Relaxed structures from a DFT study of these cases:
- tetrakis(dimethylamido)hafnium adsorbed on a full inhibitor layer of ethanethiol (bound by EtSH → C2H5S* + ½ H2; 6.1 per nm²) on bare Cu(111)
- the reaction [C2H5S]* + Hf(NMe2)4 → NMe2* + [C2H5S]Hf(NMe2)3 (Hf(NMe2)4 = tetrakis(dimethylamido)hafnium) at a full inhibitor layer of ethanethiol (bound by EtSH → C2H5S* + ½ H2; 6.1 per nm²) on bare Cu(111)
- tetrakis(dimethylamido)hafnium adsorbed on a full inhibitor layer of ethanethiol (bound by EtSH → C2H5S* + ½ H2; 6.1 per nm²), less one molecule per cell, on bare Cu(111)
- the reaction Hf(NMe2)4 → C8H23HfN4* + H* (by C-H scission; Hf(NMe2)4 = tetrakis(dimethylamido)hafnium) at a full inhibitor layer of ethanethiol (bound by EtSH → C2H5S* + ½ H2; 6.1 per nm²), less one molecule per cell, on bare Cu(111)
- the reaction [C2H5S]* + Hf(NMe2)4 → NMe2* + [C2H5S]Hf(NMe2)3 (Hf(NMe2)4 = tetrakis(dimethylamido)hafnium) at a full inhibitor layer of ethanethiol (bound by EtSH → C2H5S* + ½ H2; 6.1 per nm²), less one molecule per cell, on bare Cu(111)
- the reaction Hf(NMe2)4 → Hf(NMe2)3* + NMe2* (Hf(NMe2)4 = tetrakis(dimethylamido)hafnium) at a full inhibitor layer of ethanethiol (bound by EtSH → C2H5S* + ½ H2; 6.1 per nm²), less one molecule per cell, on bare Cu(111)

They can include metastable forms and reference structures, such as a clean host or a free molecule. Learned potentials proposed many of the starting structures, and made any amorphous part.

A slab (C26Cu108H69HfN4S9), relaxed in r2SCAN+rVV10 with the first 54 atoms held:
217
Lattice="13.0813 0 0 -6.5407 11.3288 0 0 0 32.5" pbc="T T F"
Cu 2.907 0 6
Cu 7.267 0 6
Cu 11.628 0 6
Cu 0.727 1.259 6
Cu 5.087 1.259 6
Cu 9.448 1.259 6
Cu -1.454 2.518 6
Cu 2.907 2.518 6
Cu 7.267 2.518 6
Cu 0.727 3.776 6
Cu 5.087 3.776 6
Cu 9.448 3.776 6
Cu -1.454 5.035 6
Cu 2.907 5.035 6
Cu 7.267 5.035 6
Cu -3.634 6.294 6
Cu 0.727 6.294 6
Cu 5.087 6.294 6
Cu -1.454 7.553 6
Cu 2.907 7.553 6
Cu 7.267 7.553 6
Cu -3.634 8.811 6
Cu 0.727 8.811 6
Cu 5.087 8.811 6
Cu -5.814 10.07 6
Cu -1.453 10.07 6
Cu 2.907 10.07 6
Cu 1.454 0 8.056
Cu 5.814 0 8.056
Cu 10.174 0 8.056
Cu -0.727 1.259 8.056
Cu 3.634 1.259 8.056
Cu 7.994 1.259 8.056
Cu 1.454 2.518 8.056
Cu 5.814 2.518 8.056
Cu 10.174 2.518 8.056
Cu -0.727 3.776 8.056
Cu 3.634 3.776 8.056
Cu 7.994 3.776 8.056
Cu -2.907 5.035 8.056
Cu 1.454 5.035 8.056
Cu 5.814 5.035 8.056
Cu -0.727 6.294 8.056
Cu 3.634 6.294 8.056
Cu 7.994 6.294 8.056
Cu -2.907 7.553 8.056
Cu 1.454 7.553 8.056
Cu 5.814 7.553 8.056
Cu -5.087 8.811 8.056
Cu -0.727 8.811 8.056
Cu 3.634 8.811 8.056
Cu -2.907 10.07 8.056
Cu 1.454 10.07 8.056
Cu 5.814 10.07 8.056
Cu 2.173 1.235 10.133
Cu 6.517 1.245 10.1
Cu 10.899 1.273 10.121
Cu 0.003 2.524 10.126
Cu 4.356 2.502 10.082
Cu 8.714 2.523 10.081
Cu 2.167 3.747 10.1
Cu -2.17 3.77 10.13
Cu 6.549 3.76 10.118
Cu -0.012 5.029 10.106
Cu 4.365 5.023 10.075
Cu 8.722 5.026 10.132
Cu -2.181 6.301 10.08
Cu 2.173 6.307 10.058
Cu 6.539 6.287 10.093
Cu -0.032 7.536 10.137
Cu 4.362 7.54 10.102
Cu 8.717 7.538 10.118
Cu -2.195 8.771 10.142
Cu 2.164 8.817 10.118
Cu 6.516 8.808 10.108
Cu -0.007 10.034 10.093
Cu -4.358 10.056 10.111
Cu 4.349 10.067 10.096
Cu -2.19 11.298 10.078
Cu 2.193 11.326 10.121
Cu 6.543 11.315 10.115
Cu 2.919 5.049 12.036
Cu 11.605 0.001 12.108
Cu 5.067 1.218 12.141
Cu 9.424 1.282 12.146
Cu 7.205 2.43 12.145
Cu 2.908 2.584 12.147
Cu 5.059 3.745 12.097
Cu -1.453 5.071 12.116
Cu 0.781 6.33 12.093
Cu 5.055 6.311 12.139
Cu 9.44 6.304 12.141
Cu 2.894 7.544 12.104
Cu 7.23 7.532 12.119
Cu -1.428 10.036 12.093
Cu 0.696 11.281 12.097
Cu 0.773 1.266 12.162
Cu -1.432 2.572 12.197
Cu 0.749 3.825 12.212
Cu 9.476 3.759 12.165
Cu 7.317 5.034 12.153
Cu -3.58 8.813 12.161
Cu 0.696 8.785 12.187
Cu 5.07 8.823 12.151
Cu 2.873 10.137 12.213
Cu 7.249 10.079 12.156
Cu -3.604 11.28 12.156
S -2.168 6.308 13.834
S 5.892 5.171 13.883
S -5.015 8.919 13.938
S 3.576 1.422 13.955
S -0.528 1.478 13.981
S 8.546 2.647 13.967
S 3.676 8.909 13.961
S 0.97 5.275 14.133
Cu 0.04 7.313 14.227
H -1.71 10.181 14.195
H 3.224 6.046 14.525
H 0.66 10.669 14.665
H 8.971 0.416 14.826
H 5.378 2.699 14.93
H 3.038 4.314 14.858
H -2.408 8.709 14.903
H 9.829 4.536 15.046
C 2.591 5.301 15.009
H 5.663 0.957 15.067
H 10.302 1.526 15.15
N -0.33 8.867 15.127
C -1.629 9.454 15.051
H 4.946 10.614 15.082
C 9.218 1.418 15.18
C 4.919 1.744 15.196
H 6.918 6.857 15.243
H 5.718 9.028 15.19
H -4.076 10.73 15.199
H -5.838 10.78 15.205
H 0.437 3.217 15.335
C -2.545 5.317 15.331
C 4.775 9.56 15.304
C -4.975 10.131 15.347
C 6.121 6.138 15.441
C 0.633 9.876 15.449
H 1.318 1.689 15.495
C 0.325 2.142 15.49
H 1.634 9.455 15.513
H -1.601 4.846 15.621
H 5.19 6.688 15.6
H -1.851 10.04 15.957
H 9.066 6.699 16.082
H 7.346 4.632 16.381
C -3.1 6.212 16.422
H 0.377 10.372 16.401
C 2.394 5.622 16.475
H 7.567 1.616 16.571
C 8.656 1.692 16.562
C 4.341 1.752 16.596
C 6.447 5.213 16.595
H 1.926 6.604 16.595
H 3.568 2.518 16.704
H -2.386 6.992 16.702
C -4.984 9.443 16.694
C 4.174 9.352 16.677
H 3.905 0.782 16.85
C -0.452 1.838 16.754
H 11.666 2.353 16.766
H 5.63 4.511 16.782
H 3.93 8.301 16.849
H 7.229 8.79 16.813
H 3.261 9.933 16.811
H 12.443 0.767 16.87
H 8.93 2.693 16.906
H -4.082 8.855 16.851
H 1.76 4.877 16.961
H 3.36 5.635 16.99
H 9.055 0.965 17.278
H 5.131 1.964 17.324
H 9.744 5.629 17.317
H 4.889 9.662 17.446
H 6.618 5.793 17.507
H -5.017 10.196 17.488
H 0.119 2.175 17.626
H -1.199 5.059 17.989
H 0.02 6.33 18.023
C -0.438 5.531 18.623
H 0.342 4.781 18.826
H 3.054 7.527 18.839
S -1.845 9.534 18.794
H 2.993 0.622 19.017
H 2.375 9.925 19.061
H 5.496 0.433 19.228
H 2.159 6.306 19.76
C 2.54 7.329 19.791
C -1.711 11.091 19.774
N -1.005 6.056 19.851
C 3.466 0.402 19.975
N 1.463 8.266 20.018
C 1.923 9.642 20.022
H -2.533 4.617 20.055
Hf -0.527 7.983 20.192
H 1.09 10.332 20.202
H 3.563 1.339 20.532
H -3.736 11.063 20.529
C -1.691 5.044 20.619
H 3.295 7.384 20.588
H -1.253 10.878 20.743
H 2.67 9.816 20.81
H -1.02 4.213 20.881
H -2.081 5.466 21.546
H -2.985 8.036 21.579
N -0.987 8.46 22.095
C -2.396 8.392 22.434
H -2.795 9.379 22.711
H 0.868 8.998 22.893
C -0.183 8.961 23.184
H -2.581 7.709 23.276
H -0.496 9.973 23.484
H -0.267 8.321 24.074

A slab (C18Cu108H46NS8), relaxed in r2SCAN+rVV10 with the first 54 atoms held:
181
Lattice="13.0813 0 0 -6.5407 11.3288 0 0 0 32.5" pbc="T T F"
Cu 2.907 0 6
Cu 7.267 0 6
Cu 11.628 0 6
Cu 0.727 1.259 6
Cu 5.087 1.259 6
Cu 9.448 1.259 6
Cu -1.454 2.518 6
Cu 2.907 2.518 6
Cu 7.267 2.518 6
Cu 0.727 3.776 6
Cu 5.087 3.776 6
Cu 9.448 3.776 6
Cu -1.454 5.035 6
Cu 2.907 5.035 6
Cu 7.267 5.035 6
Cu -3.634 6.294 6
Cu 0.727 6.294 6
Cu 5.087 6.294 6
Cu -1.454 7.553 6
Cu 2.907 7.553 6
Cu 7.267 7.553 6
Cu -3.634 8.811 6
Cu 0.727 8.811 6
Cu 5.087 8.811 6
Cu -5.814 10.07 6
Cu -1.453 10.07 6
Cu 2.907 10.07 6
Cu 1.454 0 8.056
Cu 5.814 0 8.056
Cu 10.174 0 8.056
Cu -0.727 1.259 8.056
Cu 3.634 1.259 8.056
Cu 7.994 1.259 8.056
Cu 1.454 2.518 8.056
Cu 5.814 2.518 8.056
Cu 10.174 2.518 8.056
Cu -0.727 3.776 8.056
Cu 3.634 3.776 8.056
Cu 7.994 3.776 8.056
Cu -2.907 5.035 8.056
Cu 1.454 5.035 8.056
Cu 5.814 5.035 8.056
Cu -0.727 6.294 8.056
Cu 3.634 6.294 8.056
Cu 7.994 6.294 8.056
Cu -2.907 7.553 8.056
Cu 1.454 7.553 8.056
Cu 5.814 7.553 8.056
Cu -5.087 8.811 8.056
Cu -0.727 8.811 8.056
Cu 3.634 8.811 8.056
Cu -2.907 10.07 8.056
Cu 1.454 10.07 8.056
Cu 5.814 10.07 8.056
Cu 2.157 1.244 10.13
Cu 10.886 1.247 10.107
Cu 6.521 1.258 10.096
Cu -0.004 2.499 10.092
Cu 4.348 2.52 10.071
Cu 8.716 2.509 10.107
Cu 2.175 3.749 10.082
Cu -2.159 3.765 10.106
Cu 6.552 3.762 10.106
Cu -0.017 5.025 10.13
Cu 4.343 5.036 10.095
Cu 8.719 5.048 10.104
Cu 2.166 6.29 10.062
Cu 6.533 6.282 10.095
Cu 4.363 7.529 10.108
Cu 8.726 7.531 10.126
Cu -2.184 8.783 10.129
Cu 2.141 8.809 10.145
Cu 6.524 8.799 10.11
Cu 4.345 10.047 10.091
Cu -4.355 10.066 10.11
Cu 0.023 10.079 10.101
Cu -2.199 11.322 10.064
Cu 2.194 11.311 10.116
Cu 6.541 11.301 10.107
Cu -2.159 6.311 10.154
Cu -0.001 7.556 10.151
Cu -1.439 10.145 12.028
Cu 7.265 0.062 12.147
Cu 5.06 1.273 12.115
Cu 2.923 2.555 12.143
Cu 0.724 3.685 12.112
Cu 5.055 3.752 12.076
Cu 9.458 3.771 12.074
Cu 2.902 5.032 12.097
Cu 0.75 6.324 12.129
Cu 2.877 7.515 12.081
Cu 7.243 7.499 12.109
Cu 5.069 11.262 12.088
Cu 0.74 1.221 12.165
Cu 9.489 1.242 12.166
Cu 7.216 2.528 12.18
Cu 11.613 2.528 12.155
Cu -1.429 5.011 12.206
Cu 7.33 5.025 12.15
Cu -3.619 6.3 12.204
Cu 5.071 6.281 12.178
Cu -3.576 8.815 12.152
Cu 5.099 8.784 12.157
Cu 2.889 10.074 12.193
Cu 7.266 10.065 12.151
Cu -3.604 11.307 12.176
Cu -1.378 7.578 12.297
Cu 0.68 8.912 12.302
S -0.688 1.354 13.925
S 1.434 4.961 13.862
S 5.951 5.083 13.917
N -0.474 8.508 13.935
S -5.04 8.89 13.91
S 3.182 1.362 14.018
S 8.232 1.495 14.007
S 3.713 8.831 13.951
H -2.104 9.895 14.023
S -2.509 5.687 14.08
H 1.219 7.404 14.562
C -1.52 9.219 14.664
H 10.238 3.408 14.831
H 8.725 4.309 14.835
H 0.363 10.965 14.827
H 5.131 2.514 14.887
H 2.078 10.635 14.932
H 5.287 0.762 15.042
H 3.261 5.995 15.033
C 0.32 7.853 14.968
C 7.86 0.065 15.121
H 3.348 4.228 15.109
C 9.783 4.362 15.102
H -2.231 8.507 15.109
C 4.607 1.601 15.177
H -0.479 3.369 15.226
C 2.685 5.087 15.228
H 7.46 6.41 15.238
H 5.608 9.476 15.268
H 4.358 10.72 15.296
C -0.183 2.336 15.413
H 0.908 2.288 15.441
C 6.431 6.085 15.399
H 5.791 6.97 15.392
C 4.54 9.649 15.396
C -4.813 9.905 15.445
H -3.831 10.37 15.36
H -5.557 10.703 15.404
H -0.268 7.071 15.475
H -1.099 9.821 15.487
H 0.628 8.592 15.725
C 7.861 0.534 16.562
C 4.087 1.674 16.601
H 11.171 1.78 16.588
H 6.903 4.372 16.627
C 9.975 4.676 16.573
C 2.016 5.119 16.588
H 7.148 1.347 16.711
C -0.821 1.768 16.664
H 3.362 2.482 16.714
C 6.272 5.263 16.66
H 1.361 5.985 16.689
H -4.193 8.242 16.678
C -4.93 9.048 16.689
C 4.015 9.09 16.702
H 12.578 0.738 16.84
H 1.421 4.221 16.761
H -2.045 4.743 16.825
H 5.238 4.939 16.796
H 9.506 5.626 16.838
H 4.206 8.017 16.783
H 7.16 8.599 16.778
H 2.938 9.244 16.795
H 3.597 0.742 16.893
H 8.849 0.896 16.852
H 9.525 3.89 17.187
H 1.046 11.04 17.23
H 4.91 1.859 17.298
H 2.778 5.176 17.372
H -0.535 2.366 17.535
H 6.564 5.855 17.534
H 4.504 9.588 17.545
H -4.754 9.66 17.579

A molecule (C8H23HfN3S), relaxed in r2SCAN+rVV10:
36
C8H23HfN3S
C -1.727 3.449 0.313
C -0.617 2.862 -0.539
S -1.24 1.587 -1.719
H -2.503 3.885 -0.315
H -2.186 2.675 0.928
H -1.334 4.227 0.973
H -0.125 3.63 -1.138
H 0.164 2.441 0.113
Hf -0.089 -0.133 -0.432
C 0.235 -2.311 -2.438
N -0.486 -1.947 -1.233
C -1.336 -3.018 -0.765
H 0.884 -1.492 -2.766
H 0.87 -3.196 -2.279
H -0.45 -2.538 -3.266
H -0.756 -3.928 -0.549
H -2.094 -3.287 -1.514
H -1.854 -2.728 0.15
C 2.736 1.24 -0.893
N 1.918 0.15 -0.411
C 2.719 -0.962 0.066
H 3.406 0.913 -1.702
H 3.369 1.655 -0.096
H 2.113 2.045 -1.287
H 2.08 -1.788 0.398
H 3.384 -1.353 -0.718
H 3.349 -0.671 0.919
C -0.058 -0.049 2.725
N -0.771 -0.146 1.471
C -2.204 -0.264 1.662
H 1.016 0.028 2.548
H -0.371 0.836 3.299
H -0.237 -0.927 3.361
H -2.725 -0.295 0.699
H -2.467 -1.177 2.216
H -2.612 0.59 2.223

A slab (C24Cu108H64HfN4S8), relaxed in r2SCAN+rVV10 with the first 54 atoms held:
209
Lattice="13.0813 0 0 -6.5407 11.3288 0 0 0 30" pbc="T T F"
Cu 2.907 0 6
Cu 7.267 0 6
Cu 11.628 0 6
Cu 0.727 1.259 6
Cu 5.087 1.259 6
Cu 9.448 1.259 6
Cu -1.454 2.518 6
Cu 2.907 2.518 6
Cu 7.267 2.518 6
Cu 0.727 3.776 6
Cu 5.087 3.776 6
Cu 9.448 3.776 6
Cu -1.454 5.035 6
Cu 2.907 5.035 6
Cu 7.267 5.035 6
Cu -3.634 6.294 6
Cu 0.727 6.294 6
Cu 5.087 6.294 6
Cu -1.454 7.553 6
Cu 2.907 7.553 6
Cu 7.267 7.553 6
Cu -3.634 8.811 6
Cu 0.727 8.811 6
Cu 5.087 8.811 6
Cu -5.814 10.07 6
Cu -1.453 10.07 6
Cu 2.907 10.07 6
Cu 1.454 0 8.056
Cu 5.814 0 8.056
Cu 10.174 0 8.056
Cu -0.727 1.259 8.056
Cu 3.634 1.259 8.056
Cu 7.994 1.259 8.056
Cu 1.454 2.518 8.056
Cu 5.814 2.518 8.056
Cu 10.174 2.518 8.056
Cu -0.727 3.776 8.056
Cu 3.634 3.776 8.056
Cu 7.994 3.776 8.056
Cu -2.907 5.035 8.056
Cu 1.454 5.035 8.056
Cu 5.814 5.035 8.056
Cu -0.727 6.294 8.056
Cu 3.634 6.294 8.056
Cu 7.994 6.294 8.056
Cu -2.907 7.553 8.056
Cu 1.454 7.553 8.056
Cu 5.814 7.553 8.056
Cu -5.087 8.811 8.056
Cu -0.727 8.811 8.056
Cu 3.634 8.811 8.056
Cu -2.907 10.07 8.056
Cu 1.454 10.07 8.056
Cu 5.814 10.07 8.056
Cu 2.169 1.243 10.129
Cu 6.513 1.243 10.128
Cu 10.903 1.257 10.121
Cu 0.001 2.526 10.124
Cu 4.354 2.513 10.094
Cu 8.709 2.519 10.091
Cu 2.166 3.747 10.106
Cu 6.538 3.743 10.106
Cu 10.901 3.751 10.12
Cu 0.001 5.027 10.099
Cu 4.363 5.025 10.105
Cu 8.693 5.008 10.128
Cu -2.182 6.289 10.066
Cu 2.17 6.306 10.097
Cu 6.54 6.291 10.104
Cu 0.013 7.539 10.116
Cu 4.361 7.533 10.095
Cu 8.704 7.532 10.072
Cu -2.211 8.805 10.105
Cu 2.175 8.815 10.119
Cu 6.528 8.796 10.148
Cu -4.369 10.065 10.101
Cu -0.012 10.067 10.078
Cu 4.362 10.069 10.089
Cu -2.184 11.298 10.096
Cu 2.188 11.323 10.113
Cu 6.547 11.312 10.105
Cu 5.046 1.219 12.145
Cu 9.471 1.292 12.135
Cu 5.093 3.731 12.145
Cu 2.917 5.045 12.066
Cu -1.48 5.077 12.1
Cu 9.46 6.263 12.1
Cu -1.486 7.519 12.09
Cu 2.909 7.509 12.141
Cu -3.655 8.754 12.137
Cu 0.726 8.822 12.139
Cu 5.073 8.816 12.148
Cu -3.626 11.255 12.142
Cu 0.735 11.316 12.122
Cu 5.105 11.301 12.126
Cu 0.751 1.273 12.154
Cu 7.213 2.451 12.171
Cu -1.444 2.618 12.197
Cu 2.909 2.582 12.156
Cu 0.743 3.809 12.202
Cu 9.47 3.81 12.186
Cu 7.27 5.003 12.159
Cu 0.716 6.343 12.199
Cu 5.092 6.335 12.155
Cu 7.286 7.486 12.172
Cu -1.504 9.993 12.155
Cu -5.805 10.097 12.179
Cu 2.935 10.153 12.156
S -0.71 1.338 13.908
S 3.42 1.305 13.934
S 8.616 2.393 13.945
S 5.732 5.092 13.948
S 3.448 8.817 13.928
S -0.135 9.992 13.941
S 7.929 8.77 13.971
S 0.777 5.102 14.078
H 3.022 5.884 14.558
H 2.862 4.143 14.824
H 8.554 0.167 14.887
H -3.11 7.851 14.886
H 5.223 2.527 14.955
C 2.384 5.112 14.993
H -0.762 7.935 15.013
H -3.154 9.619 15.023
H 5.423 0.768 15.128
H 1.126 2.357 15.083
H 7.742 4.495 15.119
H 7.509 6.256 15.062
H 0.979 8.228 15.137
H 5.376 9.698 15.06
C 4.717 1.596 15.221
H 5.321 7.932 15.152
C -3.732 8.703 15.174
C -0.006 8.686 15.248
C 8.873 1.133 15.283
H -1.823 4.366 15.341
C 7.02 5.3 15.264
C 4.73 8.843 15.262
H 9.954 1.1 15.446
C 0.24 1.822 15.426
H -5.321 11.252 15.628
H -0.4 2.513 15.976
C 0.594 0.59 16.224
H 7.025 1.51 16.323
H 10.497 3.111 16.323
C -2.335 4.173 16.296
H 9.802 4.741 16.273
H -0.612 6.181 16.443
H 12.78 0.045 16.532
C 8.095 1.518 16.524
C 2.158 5.371 16.468
C 4.088 1.657 16.599
C 6.386 5.251 16.64
H 1.734 6.363 16.633
C -4.248 8.573 16.595
C 4.061 8.937 16.619
C -0.196 9.303 16.617
H 3.352 2.463 16.663
H 8.295 7.633 16.737
H -1.172 9.787 16.704
H 3.439 9.833 16.688
H 3.587 0.719 16.847
H 5.852 4.31 16.793
H 5.677 6.07 16.783
H 3.429 8.069 16.811
H -4.923 9.391 16.85
H 0.57 10.055 16.813
H 8.364 2.515 16.877
H 1.474 4.64 16.907
H 3.114 5.316 16.999
H 1.14 0.873 17.129
H 8.293 0.805 17.331
H -3.409 8.591 17.298
H 4.857 1.842 17.356
N -1.522 4.549 17.432
H 7.159 5.329 17.411
C -1.172 5.955 17.36
H -2.07 6.593 17.367
H -0.124 8.535 17.393
H 4.821 8.989 17.406
H 10.811 0.52 17.794
H -0.548 6.25 18.214
H 10.145 2.046 18.379
C 10.742 1.172 18.679
H 1.751 2.551 18.762
H 2.836 3.938 18.881
H 6.445 11.03 18.996
Hf -0.913 3.617 19.14
N 12.039 1.584 19.169
H -3.268 5.744 19.336
H 10.156 0.639 19.444
C 2.063 3.372 19.42
C 12.79 0.493 19.735
N 0.932 4.202 19.783
H 2.001 6.016 19.994
H 0.673 0.843 20.11
H 2.543 2.919 20.302
C 9.838 5.371 20.361
N -2.195 4.389 20.518
H 12.254 0.023 20.574
H 8.847 4.949 20.591
C 1.331 5.35 20.562
H 0.454 5.927 20.864
H -3.099 6.23 21.034
H 1.87 5.056 21.476
C -2.155 3.851 21.863
H -1.356 3.109 21.961
H 9.981 3.359 22.139
H -1.965 4.638 22.609

A slab (C24Cu108H64HfN4S8), relaxed in r2SCAN+rVV10 with the first 54 atoms held:
209
Lattice="13.0813 0 0 -6.5407 11.3288 0 0 0 30" pbc="T T F"
Cu 2.907 0 6
Cu 7.267 0 6
Cu 11.628 0 6
Cu 0.727 1.259 6
Cu 5.087 1.259 6
Cu 9.448 1.259 6
Cu -1.454 2.518 6
Cu 2.907 2.518 6
Cu 7.267 2.518 6
Cu 0.727 3.776 6
Cu 5.087 3.776 6
Cu 9.448 3.776 6
Cu -1.454 5.035 6
Cu 2.907 5.035 6
Cu 7.267 5.035 6
Cu -3.634 6.294 6
Cu 0.727 6.294 6
Cu 5.087 6.294 6
Cu -1.454 7.553 6
Cu 2.907 7.553 6
Cu 7.267 7.553 6
Cu -3.634 8.811 6
Cu 0.727 8.811 6
Cu 5.087 8.811 6
Cu -5.814 10.07 6
Cu -1.453 10.07 6
Cu 2.907 10.07 6
Cu 1.454 0 8.056
Cu 5.814 0 8.056
Cu 10.174 0 8.056
Cu -0.727 1.259 8.056
Cu 3.634 1.259 8.056
Cu 7.994 1.259 8.056
Cu 1.454 2.518 8.056
Cu 5.814 2.518 8.056
Cu 10.174 2.518 8.056
Cu -0.727 3.776 8.056
Cu 3.634 3.776 8.056
Cu 7.994 3.776 8.056
Cu -2.907 5.035 8.056
Cu 1.454 5.035 8.056
Cu 5.814 5.035 8.056
Cu -0.727 6.294 8.056
Cu 3.634 6.294 8.056
Cu 7.994 6.294 8.056
Cu -2.907 7.553 8.056
Cu 1.454 7.553 8.056
Cu 5.814 7.553 8.056
Cu -5.087 8.811 8.056
Cu -0.727 8.811 8.056
Cu 3.634 8.811 8.056
Cu -2.907 10.07 8.056
Cu 1.454 10.07 8.056
Cu 5.814 10.07 8.056
Cu 2.169 1.245 10.127
Cu 6.515 1.242 10.121
Cu 10.906 1.258 10.122
Cu 0.002 2.531 10.115
Cu 4.355 2.514 10.092
Cu 8.71 2.52 10.084
Cu 6.537 3.746 10.104
Cu 2.17 3.752 10.103
Cu 10.9 3.754 10.117
Cu 0.005 5.029 10.1
Cu 4.362 5.027 10.11
Cu 8.696 5.008 10.128
Cu -2.181 6.29 10.063
Cu 2.173 6.305 10.096
Cu 6.54 6.29 10.103
Cu 0.015 7.537 10.117
Cu 4.363 7.533 10.095
Cu 8.704 7.531 10.069
Cu -2.209 8.804 10.102
Cu 2.178 8.814 10.116
Cu 6.528 8.797 10.143
Cu -4.367 10.064 10.093
Cu -0.011 10.065 10.075
Cu 4.366 10.072 10.091
Cu -2.183 11.298 10.092
Cu 2.189 11.324 10.11
Cu 6.547 11.313 10.096
Cu 5.055 1.218 12.136
Cu 0.736 1.283 12.145
Cu 9.469 1.298 12.127
Cu 5.095 3.737 12.142
Cu 2.914 5.046 12.076
Cu -1.474 5.079 12.096
Cu -3.616 6.262 12.1
Cu -1.482 7.519 12.091
Cu 2.912 7.507 12.138
Cu -3.655 8.749 12.134
Cu 0.732 8.817 12.132
Cu 5.079 8.811 12.145
Cu 2.932 10.155 12.149
Cu -3.632 11.261 12.128
Cu 0.735 11.312 12.117
Cu 5.109 11.298 12.134
Cu 7.213 2.45 12.157
Cu -1.433 2.625 12.19
Cu 2.909 2.581 12.151
Cu 0.749 3.805 12.196
Cu 9.477 3.805 12.188
Cu 7.277 5.003 12.157
Cu 0.722 6.34 12.207
Cu 5.095 6.332 12.161
Cu 7.291 7.488 12.163
Cu -1.507 9.992 12.151
Cu -5.804 10.11 12.156
S 3.506 1.308 13.909
S 12.308 1.279 13.908
S 8.598 2.414 13.937
S 3.498 8.825 13.912
S 7.894 8.845 13.947
S -0.128 9.966 13.933
S 5.774 5.109 13.956
S 0.857 5.076 14.08
H 3.037 5.924 14.717
H 8.579 0.172 14.829
H 2.985 4.155 14.764
H -3.136 9.749 14.869
H 5.224 2.552 15.036
C 2.443 5.065 15.034
H -0.7 7.903 15.04
H 5.499 0.798 15.137
H 7.835 4.617 15.095
H 7.479 6.361 15.098
H -3.258 7.995 15.11
H 1.035 8.244 15.143
H 5.354 9.745 15.129
C 8.927 1.125 15.232
C 4.754 1.589 15.249
H 0.884 2.388 15.222
H 5.324 7.977 15.223
C -3.801 8.941 15.182
H 1.101 0.631 15.257
H 10.015 1.086 15.331
C 7.062 5.365 15.271
C 0.039 8.677 15.257
C 4.714 8.878 15.307
C 0.37 1.434 15.357
H -1.486 4.405 15.508
H -3.032 5.256 15.489
H 10.121 3.58 16.044
C -2.429 4.531 16.059
H 7.158 1.541 16.403
C 8.239 1.47 16.534
C 2.156 5.115 16.521
C 4.085 1.555 16.608
C 3.986 8.963 16.633
C -4.376 9.173 16.565
C -0.151 9.315 16.617
H -4.911 10.124 16.611
C -0.386 1.37 16.667
H 3.319 2.33 16.693
C 6.454 5.225 16.652
H -1.151 9.744 16.719
H 3.369 9.863 16.685
H 12.159 0.424 16.775
H 3.611 0.588 16.792
H -1.107 2.186 16.753
H 6.014 4.235 16.79
H 1.504 4.292 16.828
H 5.675 5.972 16.827
H 1.664 6.052 16.794
H 3.338 8.096 16.786
H 8.005 8.38 16.84
H 0.575 10.114 16.776
H -0.582 6.246 16.934
H 8.6 2.406 16.964
H -2.163 7.051 16.975
H 3.09 5.043 17.087
H 8.437 0.68 17.264
H -3.576 9.193 17.311
H 4.827 1.724 17.395
N -2.208 4.974 17.416
H 7.233 5.356 17.411
H -0.014 8.571 17.408
H 0.319 1.455 17.501
C -1.551 6.267 17.451
H 4.71 8.997 17.453
H -1.366 6.599 18.487
H 8.933 6.914 18.502
H 9.983 0.632 18.89
H 0.556 5.017 18.88
H 7.704 1.743 19.234
Hf -2.512 4.395 19.329
H 11.409 1.531 19.429
C 10.347 1.363 19.628
N 9.61 2.61 19.567
C 8.725 6.913 19.574
H 7.631 6.905 19.703
H 1.275 3.706 19.824
C 8.218 2.429 19.924
H 7.691 3.385 19.902
C 0.593 4.57 19.874
H -3.991 7.867 19.99
N 9.345 5.772 20.207
N -0.728 4.181 20.31
H 10.261 0.89 20.619
H 1.053 5.302 20.557
H 8.112 2.004 20.935
C -0.701 3.595 21.634
C 9.091 5.74 21.631
H -0.044 2.712 21.671
H 8.013 5.681 21.848
H -1.7 3.266 21.937
H 9.564 4.868 22.093
H -3.602 6.636 22.141
H -0.337 4.304 22.394
